Relaxed crystal structures

HfV15B16 (Pmm2), relaxed in r2SCAN:
{"group": "Pmm2", "cell": {"a": 6.121, "b": 5.955, "c": 8.088}, "sites": [["Hf", "1a", 0, 0, 0.152], ["V", "1b", 0, 0.5, 0.1455], ["V", "1c", 0.5, 0, 0.1467], ["V", "1d", 0.5, 0.5, 0.1476], ["V", "2g", 0, 0.2518, 0.8509], ["V", "2h", 0.5, 0.2513, 0.8494], ["V", "2e", 0.2507, 0, 0.6472], ["V", "2f", 0.2504, 0.5, 0.6471], ["V", "4i", 0.2537, 0.2532, 0.3562], ["B", "1a", 0, 0, 0.4469], ["B", "1b", 0, 0.5, 0.4375], ["B", "1c", 0.5, 0, 0.4375], ["B", "1d", 0.5, 0.5, 0.4383], ["B", "2g", 0, 0.2512, 0.564], ["B", "2h", 0.5, 0.2496, 0.563], ["B", "2e", 0.256, 0, 0.9322], ["B", "2f", 0.2517, 0.5, 0.9352], ["B", "4i", 0.2578, 0.2548, 0.0576]]}

V15AlB16 (Pmm2), relaxed in r2SCAN:
{"group": "Pmm2", "cell": {"a": 6.077, "b": 5.914, "c": 8.012}, "sites": [["Al", "1a", 0, 0, 0.1515], ["V", "1b", 0, 0.5, 0.1473], ["V", "1c", 0.5, 0, 0.1496], ["V", "1d", 0.5, 0.5, 0.1472], ["V", "2g", 0, 0.2497, 0.8543], ["V", "2h", 0.5, 0.25, 0.8517], ["V", "2e", 0.2502, 0, 0.6475], ["V", "2f", 0.2498, 0.5, 0.648], ["V", "4i", 0.2518, 0.2514, 0.3542], ["B", "1a", 0, 0, 0.4414], ["B", "1b", 0, 0.5, 0.4373], ["B", "1c", 0.5, 0, 0.4372], ["B", "1d", 0.5, 0.5, 0.4372], ["B", "2g", 0, 0.2498, 0.5631], ["B", "2h", 0.5, 0.2503, 0.5627], ["B", "2e", 0.2525, 0, 0.9361], ["B", "2f", 0.2507, 0.5, 0.9374], ["B", "4i", 0.2537, 0.2518, 0.0614]]}

V15IrB16 (Pmm2), relaxed in r2SCAN:
{"group": "Pmm2", "cell": {"a": 6.086, "b": 5.928, "c": 8.006}, "sites": [["Ir", "1a", 0, 0, 0.1465], ["V", "1b", 0, 0.5, 0.1484], ["V", "1c", 0.5, 0, 0.1513], ["V", "1d", 0.5, 0.5, 0.1488], ["V", "2g", 0, 0.2507, 0.8518], ["V", "2h", 0.5, 0.2488, 0.8532], ["V", "2e", 0.2491, 0, 0.646], ["V", "2f", 0.2479, 0.5, 0.647], ["V", "4i", 0.2535, 0.252, 0.3548], ["B", "1a", 0, 0, 0.4377], ["B", "1b", 0, 0.5, 0.4363], ["B", "1c", 0.5, 0, 0.4387], ["B", "1d", 0.5, 0.5, 0.4387], ["B", "2g", 0, 0.2502, 0.5627], ["B", "2h", 0.5, 0.2503, 0.564], ["B", "2e", 0.255, 0, 0.9324], ["B", "2f", 0.2497, 0.5, 0.9369], ["B", "4i", 0.2545, 0.2533, 0.061]]}

V15RhB16 (Pmm2), relaxed in r2SCAN:
{"group": "Pmm2", "cell": {"a": 6.082, "b": 5.927, "c": 8.008}, "sites": [["Rh", "1a", 0, 0, 0.145], ["V", "1b", 0, 0.5, 0.1485], ["V", "1c", 0.5, 0, 0.1514], ["V", "1d", 0.5, 0.5, 0.1485], ["V", "2g", 0, 0.2508, 0.852], ["V", "2h", 0.5, 0.2483, 0.853], ["V", "2e", 0.2491, 0, 0.6466], ["V", "2f", 0.2479, 0.5, 0.647], ["V", "4i", 0.2533, 0.2516, 0.3545], ["B", "1a", 0, 0, 0.439], ["B", "1b", 0, 0.5, 0.4358], ["B", "1c", 0.5, 0, 0.4384], ["B", "1d", 0.5, 0.5, 0.4384], ["B", "2g", 0, 0.25, 0.5628], ["B", "2h", 0.5, 0.2502, 0.5637], ["B", "2e", 0.2546, 0, 0.9333], ["B", "2f", 0.25, 0.5, 0.937], ["B", "4i", 0.2539, 0.2531, 0.061]]}

V15OsB16 (Pmm2), relaxed in r2SCAN:
{"group": "Pmm2", "cell": {"a": 6.077, "b": 5.924, "c": 8.005}, "sites": [["Os", "1a", 0, 0, 0.1468], ["V", "1b", 0, 0.5, 0.148], ["V", "1c", 0.5, 0, 0.1496], ["V", "1d", 0.5, 0.5, 0.1486], ["V", "2g", 0, 0.2504, 0.8519], ["V", "2h", 0.5, 0.2498, 0.8531], ["V", "2e", 0.2494, 0, 0.6461], ["V", "2f", 0.2487, 0.5, 0.6472], ["V", "4i", 0.252, 0.2515, 0.354], ["B", "1a", 0, 0, 0.4368], ["B", "1b", 0, 0.5, 0.4372], ["B", "1c", 0.5, 0, 0.4383], ["B", "1d", 0.5, 0.5, 0.4385], ["B", "2g", 0, 0.2503, 0.5628], ["B", "2h", 0.5, 0.2502, 0.5637], ["B", "2e", 0.2536, 0, 0.9335], ["B", "2f", 0.2497, 0.5, 0.9368], ["B", "4i", 0.2533, 0.2524, 0.0616]]}

V15OsB16 (Pm), relaxed in r2SCAN:
{"group": "Pm", "cell": {"a": 5.652, "b": 5.946, "c": 8.597, "beta": 89.97}, "sites": [["Os", "1a", 0.1735, 0, 0.0588], ["V", "1b", 0.1727, 0.5, 0.0587], ["V", "1a", 0.1748, 0, 0.5602], ["V", "1b", 0.1748, 0.5, 0.5594], ["V", "1a", 0.6719, 0, 0.1903], ["V", "1b", 0.6734, 0.5, 0.1901], ["V", "1a", 0.6737, 0, 0.6896], ["V", "1b", 0.6724, 0.5, 0.6912], ["V", "2c", 0.3288, 0.2505, 0.3107], ["V", "2c", 0.328, 0.2513, 0.8074], ["V", "2c", 0.828, 0.2494, 0.4389], ["V", "2c", 0.8223, 0.2516, 0.9386], ["B", "1a", 0.0344, 0, 0.3072], ["B", "1b", 0.0362, 0.5, 0.304], ["B", "1a", 0.0345, 0, 0.8027], ["B", "1b", 0.0343, 0.5, 0.8027], ["B", "1a", 0.5358, 0, 0.4462], ["B", "1b", 0.5366, 0.5, 0.4458], ["B", "1a", 0.5364, 0, 0.9434], ["B", "1b", 0.533, 0.5, 0.945], ["B", "2c", 0.468, 0.2528, 0.053], ["B", "2c", 0.4668, 0.2502, 0.553], ["B", "2c", 0.9641, 0.2521, 0.1977], ["B", "2c", 0.9655, 0.2503, 0.6952]]}

V15OsB16 (P-4m2), relaxed in r2SCAN:
{"group": "P-4m2", "cell": {"a": 5.984, "c": 16.084}, "sites": [["Os", "2g", 0, 0.5, 0.3015], ["V", "2g", 0, 0.5, 0.6999], ["V", "2e", 0, 0, 0.2997], ["V", "2f", 0.5, 0.5, 0.2999], ["V", "8l", 0.2518, 0.2482, 0.1985], ["V", "4j", 0.2499, 0, 0.051], ["V", "4k", 0.25, 0.5, 0.0508], ["V", "4j", 0.2501, 0, 0.4486], ["V", "4k", 0.2509, 0.5, 0.4497], ["B", "2g", 0, 0.5, 0.1558], ["B", "2g", 0, 0.5, 0.8448], ["B", "2e", 0, 0, 0.1554], ["B", "2f", 0.5, 0.5, 0.1554], ["B", "8l", 0.2525, 0.2469, 0.3445], ["B", "4j", 0.2502, 0, 0.9063], ["B", "4k", 0.2497, 0.5, 0.9064], ["B", "4j", 0.2464, 0, 0.592], ["B", "4k", 0.2506, 0.5, 0.5939]]}
